Relaxed point defects in TiCdIn2Rh4 (I4/mmm)

Each is one defect in a periodic cell, named by the atoms that it adds and removes. Nearby atoms may have rearranged, and its site needn't be the most stable one. Unless it was free, the lattice is the bulk crystal's, which may come from another functional.

One Ti vacancy (Cd8In16Rh32Ti7), relaxed in r2SCAN:
63
Lattice="6.3296 6.3296 -6.3434 6.3296 6.3296 6.3434 6.3296 -6.3296 6.3434" pbc="T T T"
Cd 6.33 6.33 -3.305
Ti 3.165 3.165 -3.172
Rh 1.68 1.68 -1.68
Rh 10.979 1.68 -1.68
Rh 10.979 10.979 -1.68
Rh 4.753 1.561 -1.559
Rh 7.906 1.561 -1.559
Rh 4.776 4.776 -1.585
Rh 7.883 4.776 -1.585
Rh 11.098 4.753 -1.559
Rh 7.883 7.883 -1.585
Rh 11.098 7.906 -1.559
In 3.039 0 0
Ti 6.33 0 0
In 9.62 0 0
Cd 3.193 3.193 0
In 6.33 3.169 0
Cd 9.466 3.193 0
Ti 6.33 6.33 0
In 9.49 6.33 0
Cd 9.466 9.466 0
Rh 4.753 1.561 1.559
Rh 7.906 1.561 1.559
Rh 4.776 4.776 1.585
Rh 7.883 4.776 1.585
Rh 11.098 4.753 1.559
Rh 7.883 7.883 1.585
Rh 11.098 7.906 1.559
Rh 1.68 1.68 1.68
Rh 10.979 1.68 1.68
Rh 10.979 10.979 1.68
Ti 3.165 -3.165 3.172
In 6.33 -3.137 3.153
In 3.192 0 3.19
Cd 6.33 0 3.172
In 9.467 0 3.19
In 6.33 3.137 3.153
Ti 3.165 3.165 3.172
Ti 9.494 3.165 3.172
In 12.659 3.192 3.19
In 9.522 6.33 3.153
Cd 12.659 6.33 3.172
In 15.796 6.33 3.153
In 12.659 9.467 3.19
Cd 6.33 6.33 3.305
Rh 8.01 4.65 4.663
Rh 7.891 -1.576 4.785
Rh 7.891 1.576 4.785
Rh 11.106 1.553 4.758
Rh 11.083 4.769 4.785
Rh 14.235 4.769 4.785
In 6.33 -3.29 6.343
Ti 6.33 0 6.343
In 9.499 0 6.343
Cd 9.522 3.137 6.343
In 12.659 3.16 6.343
In 6.33 3.29 6.343
Rh 7.891 -1.576 7.902
Rh 7.891 1.576 7.902
Rh 11.106 1.553 7.928
Rh 11.083 4.769 7.902
Rh 14.235 4.769 7.902
Rh 8.01 4.65 8.024

One Rh vacancy (Cd8In16Rh31Ti8, net moment 2.2 μB), relaxed in r2SCAN:
63
Lattice="6.3296 6.3296 -6.3434 6.3296 6.3296 6.3434 6.3296 -6.3296 6.3434" pbc="T T T"
Rh 4.767 4.767 -4.753
Ti 3.163 3.163 -3.155
In 6.325 3.17 -3.171
Cd 6.406 6.406 -3.247
In 9.437 6.385 -3.22
Ti 9.501 9.501 -3.153
Rh 4.722 1.592 -1.57
Rh 7.905 1.59 -1.586
Rh 4.747 4.747 -1.586
Rh 7.902 4.772 -1.602
Rh 11.072 7.907 -1.588
Rh 7.941 7.941 -1.546
Ti 6.311 0.005 0.004
In 3.109 0.057 0.048
In 6.324 3.169 -0.001
Cd 9.489 3.174 -0.013
Ti 6.331 6.331 -0.017
In 9.502 6.323 0.003
Cd 9.508 9.508 0.024
Cd 3.088 3.088 0.075
Rh 4.725 -1.56 1.586
Rh 7.906 -1.577 1.588
Rh 4.777 1.592 1.618
Rh 7.912 1.582 1.586
Rh 11.047 1.573 1.554
Rh 4.727 4.727 1.581
Rh 7.918 4.742 1.583
Rh 11.099 4.725 1.586
Rh 14.251 4.777 1.618
Rh 7.912 7.912 1.586
Rh 11.082 7.906 1.588
In 12.715 3.108 3.123
Cd 6.316 6.316 3.147
In 6.322 -3.159 3.169
Ti 3.16 -3.146 3.167
Cd 6.334 -0.009 3.185
In 9.5 -0.004 3.173
In 6.345 3.168 3.179
Ti 9.513 3.16 3.167
In 9.501 6.322 3.169
Cd 12.65 6.334 3.185
In 15.827 6.345 3.179
Rh 11.102 1.573 4.742
Rh 7.883 7.883 4.718
Rh 4.752 -4.742 4.76
Rh 4.747 -1.582 4.758
Rh 7.921 -1.607 4.773
Rh 7.919 1.575 4.758
Rh 4.747 4.747 4.758
Rh 11.077 4.747 4.758
Rh 14.236 4.742 4.755
Rh 7.917 4.752 4.76
Ti 6.334 -0.019 6.348
In 9.499 -0.006 6.342
In 6.326 3.149 6.336
Cd 9.503 3.16 6.33
In 12.653 3.173 6.346
Ti 6.323 6.323 6.325
In 15.809 6.326 6.336
In 6.386 -3.221 6.392
Rh 7.912 1.582 7.929
Rh 11.072 1.589 7.927
Rh 7.902 4.717 7.898

One Cd vacancy (Cd7In16Rh32Ti8), relaxed in r2SCAN:
63
Lattice="6.3296 6.3296 -6.3434 6.3296 6.3296 6.3434 6.3296 -6.3296 6.3434" pbc="T T T"
Ti 6.33 6.33 -6.259
Rh 4.797 4.797 -4.759
Rh 7.862 4.797 -4.759
Rh 7.862 7.862 -4.759
Ti 3.179 3.179 -3.172
In 6.33 3.234 -3.172
Ti 9.48 3.179 -3.172
In 9.425 6.33 -3.172
Ti 9.48 9.48 -3.172
Rh 4.76 1.594 -1.591
Rh 7.899 1.594 -1.591
Rh 4.797 4.797 -1.584
Rh 7.862 4.797 -1.584
Rh 11.065 4.76 -1.591
Rh 7.862 7.862 -1.584
Rh 11.065 7.899 -1.591
Ti 6.33 6.33 -0.084
Ti 6.33 0 0
Cd 3.165 3.165 0
In 6.33 3.169 0.013
Cd 9.494 3.165 0
In 9.49 6.33 0.013
Cd 9.494 9.494 0
Rh 4.736 -1.57 1.591
Rh 7.923 -1.57 1.591
Rh 11.126 1.533 1.584
Rh 4.736 1.57 1.591
Rh 7.923 1.57 1.591
Rh 4.735 4.735 1.606
Rh 7.924 4.735 1.606
Rh 11.089 4.736 1.591
Rh 14.229 4.736 1.591
Rh 7.924 7.924 1.606
Rh 11.089 7.923 1.591
Rh 14.229 7.923 1.591
In 6.33 -3.152 3.172
Cd 6.33 0 3.172
In 9.564 0 3.172
In 12.659 3.096 3.172
In 6.33 3.152 3.172
Ti 9.508 3.151 3.172
Cd 6.33 6.33 3.172
In 9.507 6.33 3.172
Cd 12.659 6.33 3.172
In 15.811 6.33 3.172
Rh 4.735 4.735 4.738
Rh 7.924 4.735 4.738
Rh 7.924 7.924 4.738
Rh 7.923 -1.57 4.753
Rh 11.126 1.533 4.759
Rh 7.923 1.57 4.753
Rh 11.089 4.736 4.753
Rh 14.229 4.736 4.753
In 6.33 -3.169 6.331
Ti 6.33 0 6.343
In 6.33 3.169 6.331
Cd 9.494 3.165 6.343
In 9.49 6.33 6.331
In 15.828 6.33 6.331
In 9.499 0 6.356
In 12.659 3.16 6.356
Rh 11.065 1.594 7.949
Rh 11.065 1.594 11.081

One In vacancy (Cd8In15Rh32Ti8), relaxed in r2SCAN:
63
Lattice="6.3296 6.3296 -6.3434 6.3296 6.3296 6.3434 6.3296 -6.3296 6.3434" pbc="T T T"
In 6.33 3.165 -3.155
Ti 9.512 3.165 -3.152
Cd 6.33 6.311 -3.172
Rh 4.734 1.588 -1.569
Rh 7.925 1.588 -1.569
Rh 7.925 4.742 -1.569
Rh 1.553 1.55 -1.547
Rh 11.106 1.55 -1.547
Rh 11.106 4.779 -1.547
In 6.33 3.165 0
Cd 9.579 3.165 0
In 9.491 6.355 0
Rh 1.553 1.55 1.547
Rh 11.106 1.55 1.547
Rh 11.106 4.779 1.547
Rh 4.763 -1.594 1.604
Rh 7.896 -1.594 1.604
Rh 4.734 1.588 1.569
Rh 7.925 1.588 1.569
Rh 7.925 4.742 1.569
Rh 11.063 7.938 1.601
Rh 11.063 11.051 1.601
In 12.659 3.165 3.057
Ti 9.476 -3.165 3.191
In 3.165 0 3.172
Cd 6.33 0.018 3.172
In 9.494 0 3.172
In 6.33 3.165 3.155
Ti 9.512 3.165 3.152
Cd 6.33 6.311 3.172
In 9.494 6.33 3.172
Cd 12.659 6.348 3.172
In 6.33 -3.165 3.286
Rh 4.733 1.608 4.743
Rh 7.926 1.608 4.743
Rh 11.093 1.594 4.74
Rh 14.225 1.594 4.74
Rh 4.733 4.721 4.743
Rh 7.926 4.721 4.743
Rh 11.093 4.736 4.74
Rh 14.225 4.736 4.74
Rh 7.883 -1.55 4.797
Rh 11.064 -1.588 4.774
Ti 6.33 -6.216 6.343
Cd 9.41 -3.165 6.343
Ti 6.33 -0.114 6.343
In 9.497 0.026 6.343
Ti 12.659 0.005 6.343
In 6.33 3.165 6.343
Cd 9.513 3.165 6.343
In 12.659 3.165 6.343
Cd 15.806 3.165 6.343
In 9.497 6.304 6.343
Ti 12.659 6.325 6.343
In 15.821 6.304 6.343
Rh 7.883 -1.55 7.89
Rh 11.064 -1.588 7.913
Rh 7.926 1.608 7.944
Rh 11.093 1.594 7.947
Rh 14.225 1.594 7.947
Rh 7.926 4.721 7.944
Ti 9.476 -3.165 9.496
In 9.494 0 9.515
